Relaxed structures from a DFT study of C on N's site next to interstitial O in Si3N4 (P63/m)

They can include metastable forms, forms that only their symmetry keeps from distorting, and reference structures, such as a clean host or a free molecule. Many lattices were held, and may come from another functional. Learned potentials proposed many of the starting structures, and made any amorphous part.

A supercell with the defect (1 C, 47 N, 1 O and 36 Si atoms, charge +1), relaxed in r2SCAN:
85
Lattice="3.8027 -6.5865 -5.8122 3.8027 6.5865 -5.8122 7.6055 0 5.8122" pbc="T T T"
N 6.187 -1.988 -9.432
N 9.658 -0.091 -9.381
N 6.605 2.189 -9.418
Si 5.387 -1.53 -7.975
Si 9.961 -1.154 -8.03
Si 7.385 2.713 -7.952
N 10.008 -0.231 -6.575
Si 7.815 -2.684 -6.531
N 6.232 -1.981 -6.526
Si 5.161 1.128 -6.539
Si 9.853 1.495 -6.55
N 6.584 2.126 -6.531
N 5.178 -4.525 -5.082
Si 3.573 -3.878 -5.074
N 8.623 -2.174 -5.091
N 11.404 -2.191 -5.122
Si 5.401 -1.527 -5.073
Si 12.994 -1.531 -5.092
Si 10.024 -1.159 -5.099
N 5.198 0.193 -5.082
N 12.868 0.194 -5.087
N 9.023 1.827 -5.081
Si 7.432 2.439 -5.079
C 7.95 4.246 -5.072
N 4.643 4.413 -5.083
Si 5.626 5.764 -5.089
N 3.802 -2.173 -5.039
Si 5.976 -4.953 -3.601
N 7.605 -4.4 -3.643
N 10.387 -4.372 -3.636
Si 7.831 -2.677 -3.636
N 6.239 -1.969 -3.618
N 10.024 -0.236 -3.628
Si 5.152 1.13 -3.628
Si 12.828 1.131 -3.626
Si 9.856 1.474 -3.62
N 6.58 2.115 -3.632
N 3.777 2.164 -3.639
N 11.437 2.157 -3.633
Si 3.936 3.868 -3.605
N 7.594 4.418 -2.363
Si 11.185 -3.876 -2.185
N 8.682 -2.228 -2.205
Si 5.421 -1.508 -2.16
Si 10.036 -1.162 -2.176
N 5.185 0.206 -2.165
N 12.827 0.19 -2.176
N 8.986 1.977 -2.2
Si 7.399 2.683 -2.214
N 4.804 4.361 -2.188
Si 9.207 5.081 -2.212
N 5.203 -4.486 -2.125
N 11.407 -2.179 -2.142
Si 2.364 -1.131 -2.148
N 12.479 4.315 -2.142
N 3.796 -2.143 -2.037
N 6.393 -1.904 -0.776
N 2.036 -0.086 -0.793
Si 2.168 1.632 -0.755
N 6.588 2.222 -0.759
Si 11.553 3.86 -0.752
N 9.987 4.589 -0.757
Si 9.019 -5.449 -0.727
N 7.635 -4.42 -0.727
N 10.402 -4.407 -0.724
Si 7.907 -2.722 -0.75
N 9.966 -0.216 -0.723
Si 5.206 1.177 -0.734
Si 9.786 1.501 -0.732
N 3.8 2.181 -0.716
N 11.384 2.158 -0.727
N 8.676 -2.231 0.729
O 3.345 -1.398 0.703
Si 5.76 -1.424 0.728
Si 10.026 -1.147 0.739
N 5.355 0.243 0.723
N 8.959 1.962 0.713
Si 7.388 2.685 0.712
Si 7.905 -2.736 2.199
N 6.393 -1.915 2.231
N 9.948 -0.209 2.198
Si 5.208 1.179 2.177
Si 9.781 1.52 2.171
N 5.217 0.211 3.616
N 8.985 2.081 3.594

A supercell with the defect (1 C, 47 N, 1 O and 36 Si atoms, charge +1), relaxed in HSE06:
85
Lattice="3.8027 -6.5865 -5.8122 3.8027 6.5865 -5.8122 7.6055 0 5.8122" pbc="T T T"
N 6.185 -1.988 -9.433
N 9.666 -0.092 -9.383
N 6.602 2.19 -9.419
Si 5.385 -1.531 -7.975
Si 9.964 -1.154 -8.031
Si 7.383 2.714 -7.954
N 10.01 -0.232 -6.576
Si 9.854 1.494 -6.551
Si 7.816 -2.684 -6.531
N 6.231 -1.983 -6.527
Si 5.159 1.128 -6.539
N 6.582 2.127 -6.532
N 5.174 -4.53 -5.081
Si 3.571 -3.878 -5.075
N 8.623 -2.174 -5.091
N 11.403 -2.191 -5.123
Si 5.401 -1.528 -5.073
Si 12.992 -1.532 -5.092
Si 10.025 -1.158 -5.099
N 5.199 0.192 -5.081
N 12.865 0.194 -5.086
N 9.023 1.823 -5.082
Si 7.432 2.43 -5.08
C 7.949 4.243 -5.073
N 4.637 4.423 -5.084
O 7.147 5.173 -5.113
Si 5.631 5.767 -5.09
N 3.802 -2.173 -5.039
Si 5.975 -4.954 -3.601
N 7.604 -4.4 -3.642
N 10.386 -4.373 -3.636
Si 7.832 -2.678 -3.636
N 6.238 -1.972 -3.619
N 10.024 -0.235 -3.629
Si 5.151 1.129 -3.627
Si 12.825 1.13 -3.625
Si 9.857 1.475 -3.62
N 6.579 2.116 -3.633
N 3.778 2.167 -3.639
N 11.438 2.158 -3.631
Si 3.936 3.872 -3.606
N 7.594 4.416 -2.366
Si 11.183 -3.876 -2.185
N 8.682 -2.226 -2.204
Si 5.421 -1.511 -2.161
Si 10.037 -1.16 -2.176
N 5.185 0.204 -2.164
N 12.825 0.19 -2.174
N 8.986 1.977 -2.199
Si 7.399 2.683 -2.214
N 4.804 4.365 -2.188
Si 9.205 5.079 -2.212
N 5.2 -4.491 -2.125
N 11.406 -2.179 -2.141
Si 2.368 -1.129 -2.148
N 12.479 4.321 -2.141
N 3.797 -2.144 -2.036
N 6.392 -1.907 -0.775
N 2.046 -0.084 -0.792
Si 2.168 1.634 -0.755
N 6.587 2.221 -0.759
Si 11.553 3.864 -0.752
N 9.986 4.59 -0.758
Si 9.017 -5.45 -0.727
N 7.635 -4.42 -0.727
N 10.4 -4.405 -0.725
Si 7.908 -2.722 -0.749
N 9.97 -0.214 -0.723
Si 5.205 1.177 -0.734
Si 9.787 1.504 -0.731
N 3.8 2.182 -0.715
N 11.384 2.161 -0.727
N 8.675 -2.227 0.731
Si 5.763 -1.424 0.729
Si 10.028 -1.144 0.739
N 5.352 0.242 0.723
N 8.959 1.963 0.714
Si 7.387 2.686 0.712
Si 7.907 -2.735 2.201
N 6.392 -1.918 2.231
N 9.954 -0.207 2.198
Si 5.206 1.178 2.178
Si 9.782 1.523 2.172
N 5.216 0.211 3.617
N 8.983 2.081 3.594

A supercell with the defect (1 C, 47 N, 1 O and 36 Si atoms, charge +1), relaxed in PBEsol:
85
Lattice="3.8027 -6.5865 -5.8122 3.8027 6.5865 -5.8122 7.6055 0 5.8122" pbc="T T T"
N 6.203 -2 -9.434
N 9.629 -0.075 -9.37
N 6.591 2.185 -9.417
Si 5.398 -1.549 -7.975
Si 9.965 -1.142 -8.029
Si 7.363 2.72 -7.95
N 10.005 -0.215 -6.573
Si 7.834 -2.698 -6.529
N 6.244 -2.003 -6.526
Si 5.154 1.11 -6.538
Si 9.841 1.516 -6.547
N 6.567 2.125 -6.531
N 5.167 -4.519 -5.082
Si 3.554 -3.879 -5.074
N 8.638 -2.179 -5.091
N 11.405 -2.187 -5.127
Si 5.411 -1.549 -5.073
Si 13.005 -1.548 -5.092
Si 10.031 -1.145 -5.099
N 5.197 0.172 -5.082
N 12.87 0.179 -5.087
N 9.006 1.862 -5.081
Si 7.406 2.477 -5.079
C 7.927 4.285 -5.065
N 4.67 4.398 -5.083
Si 5.605 5.791 -5.089
N 3.803 -2.175 -5.034
Si 5.967 -4.934 -3.598
N 7.607 -4.411 -3.645
N 10.375 -4.367 -3.634
Si 7.848 -2.689 -3.637
N 6.249 -1.991 -3.617
N 10.02 -0.219 -3.631
Si 5.147 1.11 -3.628
Si 12.82 1.114 -3.625
Si 9.844 1.495 -3.624
N 6.562 2.116 -3.631
N 3.779 2.154 -3.639
N 11.437 2.15 -3.635
Si 3.957 3.856 -3.604
N 7.593 4.423 -2.379
Si 11.168 -3.87 -2.184
N 8.7 -2.233 -2.207
Si 5.428 -1.533 -2.157
Si 10.043 -1.147 -2.178
N 5.186 0.185 -2.164
N 12.828 0.173 -2.175
N 8.976 1.994 -2.2
Si 7.382 2.69 -2.218
N 4.823 4.35 -2.186
Si 9.215 5.062 -2.215
N 5.194 -4.459 -2.123
N 11.408 -2.174 -2.139
Si 2.37 -1.12 -2.147
N 12.502 4.302 -2.143
N 3.793 -2.139 -2.024
Si 7.927 -2.731 -0.75
N 6.405 -1.922 -0.776
N 2.005 -0.072 -0.805
Si 2.162 1.649 -0.758
N 6.575 2.229 -0.761
Si 11.572 3.85 -0.754
N 10 4.575 -0.757
Si 9.01 -5.465 -0.729
N 7.634 -4.425 -0.728
N 10.388 -4.41 -0.725
N 9.964 -0.204 -0.724
Si 5.209 1.16 -0.734
Si 9.778 1.516 -0.734
N 3.803 2.168 -0.713
N 11.384 2.15 -0.728
N 8.693 -2.235 0.728
Si 5.77 -1.443 0.73
O 3.357 -1.321 0.704
Si 10.036 -1.135 0.738
N 5.389 0.235 0.723
N 8.95 1.974 0.713
Si 7.373 2.69 0.712
Si 7.927 -2.747 2.198
N 6.408 -1.932 2.235
N 9.947 -0.199 2.198
Si 5.208 1.164 2.176
Si 9.774 1.532 2.17
N 5.215 0.195 3.614
N 8.979 2.104 3.59

A supercell with the defect (1 C, 47 N, 1 O and 36 Si atoms, charge +1), relaxed in RPBE:
85
Lattice="3.8027 -6.5865 -5.8122 3.8027 6.5865 -5.8122 7.6055 0 5.8122" pbc="T T T"
N 6.205 -1.996 -9.436
N 9.61 -0.077 -9.369
N 6.597 2.184 -9.417
Si 5.4 -1.546 -7.976
Si 9.959 -1.143 -8.029
N 5.231 0.176 -7.988
Si 7.366 2.721 -7.95
N 9.998 -0.217 -6.574
Si 7.831 -2.701 -6.529
N 6.246 -1.997 -6.527
Si 5.158 1.112 -6.538
Si 9.84 1.513 -6.547
N 6.57 2.126 -6.531
N 5.169 -4.515 -5.082
Si 3.557 -3.877 -5.073
N 8.634 -2.179 -5.091
N 11.406 -2.185 -5.127
Si 5.412 -1.545 -5.073
Si 13.005 -1.544 -5.093
Si 10.027 -1.147 -5.1
N 5.204 0.175 -5.082
N 12.878 0.182 -5.087
N 9.005 1.857 -5.081
Si 7.409 2.476 -5.079
C 7.932 4.284 -5.067
N 4.674 4.388 -5.083
Si 5.6 5.786 -5.088
N 3.803 -2.171 -5.033
Si 5.966 -4.937 -3.598
N 7.606 -4.415 -3.645
N 10.379 -4.366 -3.634
Si 7.845 -2.691 -3.637
N 6.25 -1.985 -3.617
N 10.013 -0.222 -3.631
Si 5.151 1.112 -3.628
Si 12.824 1.117 -3.626
Si 9.843 1.491 -3.623
N 6.565 2.118 -3.632
N 11.436 2.148 -3.636
N 3.778 2.151 -3.639
Si 3.955 3.853 -3.604
N 7.593 4.427 -2.378
Si 11.172 -3.868 -2.184
N 8.697 -2.234 -2.208
Si 5.429 -1.529 -2.158
Si 10.039 -1.149 -2.178
N 5.193 0.189 -2.164
N 8.974 1.99 -2.201
Si 7.384 2.692 -2.218
N 4.82 4.347 -2.185
Si 9.216 5.066 -2.214
N 5.196 -4.458 -2.122
N 11.409 -2.171 -2.139
Si 2.362 -1.123 -2.147
N 12.5 4.297 -2.143
N 3.793 -2.136 -2.024
Si 7.924 -2.731 -0.75
N 6.407 -1.915 -0.777
N 1.986 -0.075 -0.805
Si 2.16 1.645 -0.757
N 6.578 2.23 -0.761
Si 11.57 3.846 -0.754
N 10.001 4.578 -0.757
Si 9.014 -5.463 -0.728
N 7.634 -4.427 -0.726
N 10.394 -4.412 -0.725
N 9.954 -0.208 -0.724
Si 5.214 1.162 -0.733
Si 9.776 1.511 -0.734
N 11.382 2.146 -0.728
N 3.802 2.162 -0.711
N 8.69 -2.237 0.728
Si 5.774 -1.439 0.73
O 3.361 -1.316 0.704
Si 10.031 -1.137 0.738
N 5.4 0.238 0.724
N 8.948 1.969 0.712
Si 7.376 2.691 0.712
Si 7.923 -2.748 2.198
N 6.41 -1.927 2.236
N 9.936 -0.202 2.199
Si 5.213 1.166 2.177
Si 9.772 1.529 2.17
N 5.221 0.198 3.615
N 8.981 2.103 3.59
